Relaxed structures: P6222 TaGe2(0001) on P63/mmc Ta3AlC2(0001)

3 cells of TaGe2(0001) on 7 of Ta3AlC2(0001), with [1-100] along [5-4-10]; the film is strained by −4.9% and −4.9% in the plane and +2.4% along its normal. The learned potential PET-MAD placed the film on the substrate, for up to three pairs of terminations. DFT then relaxed up to 6 Å on each side of the interface, with the rest of the substrate held and the rest of the film rigid, and the same atoms of each slab alone.

The interface (14 Al, 28 C, 36 Ge and 60 Ta atoms), relaxed in r2SCAN+rVV10:
138
Lattice="-1.5407 8.0054 0 -6.1626 -5.337 0 0 0 44.8" pbc="T T F"
Al -4.622 -2.675 6.967
Al -6.162 -0.006 6.967
Al -3.081 -0.006 6.967
Al -4.622 2.662 6.967
Al -1.54 2.662 6.967
Al -3.081 5.331 6.967
Al -1.54 7.999 6.967
Ta -6.166 -3.557 9.162
Ta -4.625 -0.888 9.162
Ta -1.544 -0.888 9.162
Ta -6.166 1.78 9.162
Ta -3.085 1.78 9.162
Ta -4.625 4.449 9.162
Ta -1.544 4.449 9.162
C -6.164 -1.779 10.407
C -3.083 -1.779 10.407
C -4.624 0.889 10.407
C -1.542 0.889 10.407
C -6.164 3.558 10.407
C -3.083 3.558 10.407
C -1.542 6.226 10.407
Ta -4.622 -2.668 11.718
Ta -6.163 0 11.718
Ta -3.081 0 11.718
Ta 0 0 11.718
Ta -4.622 2.669 11.718
Ta -1.541 2.668 11.718
Ta -3.081 5.337 11.718
C -6.163 -3.558 13.025
C -4.622 -0.889 13.025
C -1.541 -0.889 13.025
C -6.163 1.779 13.025
C -3.081 1.779 13.025
C -4.622 4.448 13.025
C -1.541 4.447 13.025
Ta -6.163 -1.779 14.293
Ta -3.081 -1.779 14.293
Ta -4.622 0.89 14.293
Ta -1.541 0.889 14.293
Ta -6.163 3.558 14.293
Ta -3.081 3.558 14.293
Ta -1.541 6.227 14.293
Al -4.622 -2.668 16.506
Al -6.163 0 16.506
Al -3.081 0 16.506
Al 0 0 16.506
Al -4.622 2.669 16.506
Al -1.541 2.668 16.506
Al -3.081 5.337 16.506
Ta -6.163 -1.779 18.72
Ta -3.081 -1.779 18.72
Ta -4.622 0.89 18.72
Ta -1.541 0.889 18.72
Ta -6.163 3.558 18.72
Ta -3.081 3.558 18.72
Ta -1.541 6.227 18.72
C -6.166 -3.561 19.98
C -4.62 -0.895 19.979
C -1.54 -0.893 19.981
C -6.161 1.778 19.978
C -3.079 1.771 19.981
C -4.622 4.444 19.977
C -1.545 4.446 19.978
Ta -4.624 -2.684 21.285
Ta -6.166 -0.012 21.257
Ta -3.085 -0.007 21.308
Ta -4.618 2.666 21.3
Ta -1.547 2.667 21.293
Ta -3.082 5.34 21.302
Ta -1.544 7.993 21.292
C -6.194 -1.79 22.599
C -3.086 -1.797 22.605
C -4.591 0.864 22.6
C -1.544 0.886 22.597
C -6.149 3.555 22.592
C -3.09 3.557 22.606
C -1.548 6.249 22.596
Ta -6.161 -3.595 23.845
Ta -4.651 -0.932 23.831
Ta -6.117 1.762 23.807
Ta -1.589 4.49 23.84
Ta -1.559 -0.871 23.915
Ta -3.05 1.771 23.899
Ta -4.623 4.447 23.91
Ge -6.129 -0.006 26.047
Ge -1.518 0.866 26.11
Ge -5.578 -2.641 26.195
Ge -4.235 1.777 26.222
Ge -2.533 6.026 26.204
Ta -3.506 -0.953 26.379
Ta -6.722 2.713 26.364
Ta -2.07 3.434 26.387
Ge -4.638 4.402 26.497
Ge -4.655 -1.806 28.621
Ge -2.533 -0.041 28.606
Ta -5.123 0.834 28.589
Ta -0.528 1.73 28.564
Ge -3.128 2.619 28.62
Ge -0.967 4.396 28.58
Ge -1.579 7.065 28.571
Ge -5.625 3.484 28.667
Ta -3.581 5.306 28.665
Ta -4.357 -3.157 30.925
Ge -2.296 -1.351 30.917
Ge -4.887 -0.505 30.894
Ge -0.26 0.383 30.884
Ta -2.817 1.289 30.935
Ge -5.378 2.182 30.917
Ge -0.754 3.091 30.881
Ge -3.339 3.934 30.918
Ta -1.283 5.739 30.927
Ge -5.645 -2.684 33.219
Ta -3.589 -0.933 33.215
Ge -6.155 -0.071 33.216
Ge -1.533 0.818 33.216
Ge -4.104 1.764 33.219
Ta -6.671 2.625 33.215
Ta -2.049 3.514 33.215
Ge -4.614 4.376 33.216
Ge -2.563 6.211 33.219
Ge -4.642 -1.788 35.523
Ge -2.531 -0.079 35.522
Ta -5.128 0.846 35.466
Ta -0.506 1.735 35.466
Ge -3.102 2.66 35.523
Ge -5.612 3.479 35.522
Ge -0.99 4.369 35.522
Ta -3.587 5.293 35.466
Ge -1.561 7.107 35.523
Ta -4.364 -3.159 37.684
Ta -2.824 1.289 37.684
Ta -1.283 5.736 37.684
Ge -2.308 -1.409 37.932
Ge -4.886 -0.449 37.931
Ge -0.264 0.441 37.931
Ge -5.39 2.149 37.932
Ge -0.768 3.038 37.932
Ge -3.345 3.998 37.931

The strained slab of P6222 TaGe2(0001) alone (36 Ge and 18 Ta atoms), relaxed in r2SCAN+rVV10:
54
Lattice="-1.5407 8.0054 0 -6.1626 -5.337 0 0 0 25.6" pbc="T T F"
Ge -5.681 -2.777 6.818
Ge -6.122 0.091 6.816
Ge -1.5 0.98 6.816
Ge -4.141 1.671 6.818
Ge -4.582 4.538 6.816
Ge -2.6 6.118 6.818
Ta -3.591 -0.899 7.217
Ta -6.672 2.659 7.217
Ta -2.05 3.549 7.217
Ge -4.685 -1.814 9.318
Ge -2.498 0.017 9.318
Ge -3.144 2.634 9.318
Ge -5.579 3.575 9.318
Ge -0.957 4.465 9.318
Ge -1.603 7.081 9.318
Ta -5.132 0.881 9.374
Ta -0.51 1.77 9.374
Ta -3.591 5.328 9.374
Ge -2.304 -1.317 11.623
Ge -4.878 -0.48 11.623
Ge -0.256 0.41 11.623
Ge -5.385 2.241 11.623
Ge -0.763 3.13 11.623
Ge -3.337 3.968 11.623
Ta -4.361 -3.122 11.67
Ta -2.821 1.326 11.67
Ta -1.28 5.773 11.67
Ge -5.646 -2.65 13.948
Ta -3.591 -0.899 13.943
Ge -6.157 -0.037 13.945
Ge -1.534 0.853 13.945
Ge -4.106 1.798 13.948
Ta -6.672 2.659 13.943
Ta -2.05 3.548 13.943
Ge -4.616 4.41 13.945
Ge -2.565 6.245 13.948
Ta -5.13 0.88 16.194
Ta -0.508 1.769 16.194
Ta -3.589 5.327 16.194
Ge -4.644 -1.753 16.252
Ge -2.532 -0.044 16.25
Ge -3.103 2.694 16.252
Ge -5.614 3.513 16.25
Ge -0.992 4.403 16.25
Ge -1.563 7.142 16.252
Ta -4.366 -3.124 18.412
Ta -2.826 1.323 18.412
Ta -1.285 5.771 18.412
Ge -2.31 -1.375 18.66
Ge -4.887 -0.415 18.66
Ge -0.265 0.475 18.66
Ge -5.391 2.183 18.66
Ge -0.769 3.072 18.66
Ge -3.346 4.033 18.66
